Relaxed surfaces of CaPAsO6 (P-6c2)

Miller indices refer to the conventional cell with roughly a = 4.7 Å, c = 10.3 Å. A slab's termination, or an adsorbate's site, needn't be the most stable one. Unless it was free, the lattice is the bulk crystal's, which may come from another functional.

A (10-10) slab (6 As, 6 Ca, 36 O and 6 P atoms), relaxed in r2SCAN with the first 18 atoms held:
54
Lattice="4.6839 0 0 0 10.2269 0 0 0 26.2015" pbc="T T F"
O 3.86 0.987 11.566
O 3.86 4.126 11.566
O 0.823 6.101 11.566
O 0.823 9.24 11.566
As 2.342 0 11.785
As 2.342 5.113 11.785
Ca 0 2.557 13.137
Ca 0 7.67 13.137
O 1.772 0.987 13.209
O 1.772 4.126 13.209
O 2.912 6.101 13.209
O 2.912 9.24 13.209
P 2.342 0 14.489
P 2.342 5.113 14.489
O 3.736 0.987 14.635
O 3.736 4.126 14.635
O 0.948 6.101 14.635
O 0.948 9.24 14.635
O 1.13 0.99 7.164
O 1.13 4.123 7.164
O 3.554 6.104 7.164
O 3.554 9.237 7.164
As 0 0 7.812
As 0 5.113 7.812
Ca 1.999 2.557 8.8
Ca 2.685 7.67 8.8
O 4.024 0.977 9.164
O 4.024 4.137 9.164
O 0.66 6.09 9.164
O 0.66 9.25 9.164
P 0 0 10.456
P 0 5.113 10.456
O 1.377 1 10.566
O 1.377 4.113 10.566
O 3.307 6.114 10.566
O 3.307 9.227 10.566
O 1.505 0.997 15.646
O 1.505 4.117 15.646
O 3.179 6.11 15.646
O 3.179 9.23 15.646
As 0 0 15.8
As 0 5.113 15.8
O 4.036 0.989 17.248
O 4.036 4.124 17.248
O 0.648 6.103 17.248
O 0.648 9.238 17.248
Ca 1.955 2.557 17.631
Ca 2.729 7.67 17.631
P 0 0 18.394
P 0 5.113 18.394
O 1.038 0.838 19.054
O 1.038 4.276 19.054
O 3.646 5.951 19.054
O 3.646 9.389 19.054

A (11-22) slab (10 As, 10 Ca, 60 O and 10 P atoms), relaxed in r2SCAN:
90
Lattice="8.1127 0 0 0 11.2485 0 0 0 25.6663" pbc="T T F"
O 6.681 3.944 7.146
O 1.891 3.965 7.18
O 4.197 2.844 7.556
Ca 0.251 2.354 7.653
O 5.819 0 7.893
O 2.241 0.334 7.858
P 3.037 3.743 8.093
O 8.014 9.413 8.346
As 5.591 4.071 8.364
O 4.032 4.988 8.46
As 1.322 10.5 8.738
O 7.999 0.378 8.826
P 6.735 10.426 8.765
O 5.772 9.018 8.952
O 2.41 9.076 9.017
Ca 4.14 1.021 9.171
O 2.588 3.008 9.406
O 5.668 2.856 9.604
O 6.454 5.034 9.657
Ca 0 6.894 9.722
O 8.057 3.085 9.792
O 1.589 5.326 9.917
O 6.537 10.636 10.373
O 1.552 10.599 10.49
O 3.955 10.385 10.551
P 6.743 3.644 10.743
As 1.351 3.843 10.717
O 3.917 8.115 10.749
As 5.356 9.224 10.675
P 2.661 9.279 10.679
O 1.497 8.082 11.031
O 6.586 7.962 11.165
O 6.636 2.214 11.633
O 7.931 4.421 11.623
O 1.525 2.249 11.651
Ca 8.106 0.441 11.79
O 5.54 4.217 11.783
Ca 3.984 6.014 11.755
O 3.952 2.046 11.878
O 2.541 4.221 12.045
O 2.561 9.574 12.384
O 5.558 9.526 12.474
O 8.002 9.461 12.709
P 2.674 2.699 12.833
As 5.33 2.699 12.833
As 1.314 8.323 12.833
P 6.717 8.323 12.833
O 8.002 7.185 12.957
O 5.558 7.12 13.192
O 2.561 7.072 13.282
O 2.541 1.176 13.621
O 3.952 3.352 13.788
O 5.54 1.181 13.883
Ca 8.106 4.956 13.876
Ca 3.984 10.631 13.912
O 7.931 0.977 14.043
O 1.525 3.148 14.016
O 6.636 3.183 14.033
O 6.586 8.684 14.501
O 1.497 8.564 14.635
As 1.351 1.554 14.95
P 6.743 1.753 14.923
O 3.917 8.531 14.918
P 2.661 7.367 14.987
As 5.356 7.422 14.992
O 3.955 6.26 15.115
O 1.552 6.047 15.176
O 6.537 6.01 15.293
O 1.589 0.072 15.749
O 8.057 2.312 15.874
Ca 0 9.752 15.944
O 6.454 0.364 16.009
O 5.668 2.542 16.062
O 2.588 2.389 16.26
Ca 4.14 4.377 16.496
O 2.41 7.569 16.649
O 5.772 7.627 16.714
O 7.999 5.019 16.84
As 1.322 6.146 16.928
P 6.735 6.22 16.902
O 4.032 0.41 17.206
As 5.591 1.326 17.302
O 8.014 7.233 17.321
P 3.037 1.654 17.574
O 2.241 5.064 17.808
O 5.819 5.398 17.773
Ca 0.251 3.044 18.014
O 4.197 2.553 18.111
O 1.891 1.433 18.486
O 6.681 1.454 18.521

A (20-21) slab (12 As, 12 Ca, 72 O and 12 P atoms), relaxed in r2SCAN with the first 45 atoms held:
108
Lattice="4.6839 0 0 2.3419 20.8521 0 0 0 28.3614" pbc="T T F"
Ca 2.342 16.766 11.729
As 2.342 3.701 11.895
O 0.823 4.712 11.873
O 1.394 9.919 11.899
O 5.254 18.292 12.105
O 5.507 7.79 12.484
O 6.078 12.998 12.51
O 4.114 20.228 12.489
P 4.684 13.995 12.558
Ca 4.684 0.93 12.724
As 2.342 8.716 12.89
O 3.86 9.727 12.868
O 3.29 14.935 12.894
O 1.772 2.455 13.1
O 2.912 4.392 13.484
O 3.86 12.806 13.478
O 3.29 18.014 13.504
P 4.684 19.011 13.553
Ca 4.684 5.945 13.719
As 2.342 13.732 13.884
O 5.507 14.743 13.862
O 6.078 19.951 13.888
O 2.912 7.471 14.095
O 3.736 2.178 14.499
P 2.342 3.175 14.548
O 1.772 9.408 14.479
O 5.507 17.822 14.473
Ca 4.684 10.961 14.713
O 0.948 4.115 14.883
As 2.342 18.748 14.879
O 3.86 19.759 14.857
O 1.772 12.487 15.089
O 1.518 1.986 15.468
O 0.948 7.193 15.494
P 2.342 8.19 15.542
O 2.912 14.424 15.473
Ca 4.684 15.977 15.708
As 4.684 2.912 15.874
O 3.165 3.922 15.852
O 3.736 9.13 15.878
O 2.912 17.502 16.084
O 3.165 7.001 16.462
O 3.736 12.209 16.488
P 2.342 13.206 16.537
O 6.456 19.439 16.468
O 0.874 3.53 7.065
O 3.373 5.492 7.615
As 4.549 4.423 8.006
O 3.537 8.621 8.181
O 6.898 20.698 8.361
Ca 1.341 1.645 8.51
O 5.788 10.581 8.534
As 4.668 9.478 8.996
O 5.697 13.702 9.11
O 4.033 3.174 9.18
O 0.625 5.14 9.467
Ca 2.614 6.779 9.491
O 5.658 18.945 9.541
O 3.416 15.623 9.638
P 2.3 19.975 9.701
As 4.583 14.535 9.975
O 1.418 0.04 10.103
O 5.347 8.267 10.131
O 3.17 18.705 10.334
Ca 1.912 11.83 10.45
O 1.37 2.963 10.513
O 4.035 10.186 10.516
P 4.679 3.949 10.61
O 3.3 4.913 10.878
As 4.689 19.58 10.886
O 6.197 20.667 10.946
O 4.017 13.269 11.127
O 3.868 2.802 11.549
O 3.308 7.97 11.501
O 5.311 15.176 11.501
P 4.685 8.971 11.591
As 4.682 7.939 16.821
O 5.64 14.131 16.842
Ca 2.188 0.116 16.938
O 1.501 8.946 16.875
O 4.053 1.687 17.092
O 5.586 17.14 17.36
O 0.658 3.625 17.457
O 1.512 11.995 17.48
P 2.29 18.167 17.545
As 4.693 12.943 17.809
O 3.184 13.954 17.858
O 3.691 19.04 18.015
Ca 2.76 5.062 18.112
O 5.313 6.685 18.054
P 4.741 2.416 18.413
O 4.022 8.63 18.437
O 3.064 16.894 18.38
O 1.121 1.478 18.842
As 4.682 17.693 18.773
O 6.114 18.802 18.842
Ca 1.929 10.097 19.123
O 4.04 11.723 19.064
O 3.713 3.105 19.239
P 4.668 7.439 19.368
O 5.364 13.651 19.397
O 3.633 6.489 19.858
Ca 2.678 15.142 19.87
O 4.906 16.654 20.073
O 1.022 8.135 20.179
P 4.682 12.509 20.364
O 5.695 11.558 20.896
O 3.644 13.26 21.127

A (10-11) slab (6 As, 6 Ca, 36 O and 6 P atoms), relaxed in r2SCAN with the first 20 atoms held:
54
Lattice="4.6839 0 0 2.3419 11.002 0 0 0 26.1418" pbc="T T F"
O 3.29 3.623 11.091
O 3.86 1.423 11.281
O 4.114 8.902 11.65
As 2.342 2.261 11.847
O 0.823 3.259 12.009
O 3.29 6.541 12.248
Ca 2.342 10.387 12.162
P 4.684 7.512 12.476
O 1.772 0.818 12.807
O 6.078 8.376 12.976
O 5.507 6.177 13.166
O 2.912 2.653 13.535
As 2.342 7.014 13.733
O 3.86 8.012 13.894
Ca 4.684 4.139 14.047
O 3.736 0.292 14.133
P 2.342 1.264 14.361
O 2.912 5.571 14.693
O 0.948 2.127 14.861
O 3.86 10.93 15.051
O 0.851 3.045 7.064
O 2.229 10.167 7.674
O 3.346 4.858 8.017
Ca 1.35 0.913 8.151
As 4.52 3.73 8.162
O 5.673 8.221 8.501
P 2.314 9.204 8.852
O 4.021 2.266 9.062
O 3.19 7.836 9.214
O 3.771 10.022 9.428
O 5.295 4.12 9.737
As 4.704 8.585 9.951
Ca 2.445 5.712 10.113
O 6.211 9.634 10.211
O 1.366 1.794 10.347
P 4.674 2.741 10.621
O 5.25 7.086 10.88
O 1.776 7.386 15.478
As 4.695 0.786 15.568
O 3.186 1.76 15.797
O 5.587 4.968 15.9
Ca 4.544 8.816 16.19
P 2.295 5.936 16.264
O 6.413 10.367 16.588
O 3.078 4.536 16.822
O 3.698 6.721 16.894
O 0.674 1.219 17.259
As 4.683 5.267 17.39
O 1.446 6.309 17.673
Ca 2.972 2.523 18.033
P 2.449 10.862 17.993
O 3.521 9.865 18.238
O 4.836 4.045 18.529
O 3.795 0.395 18.966
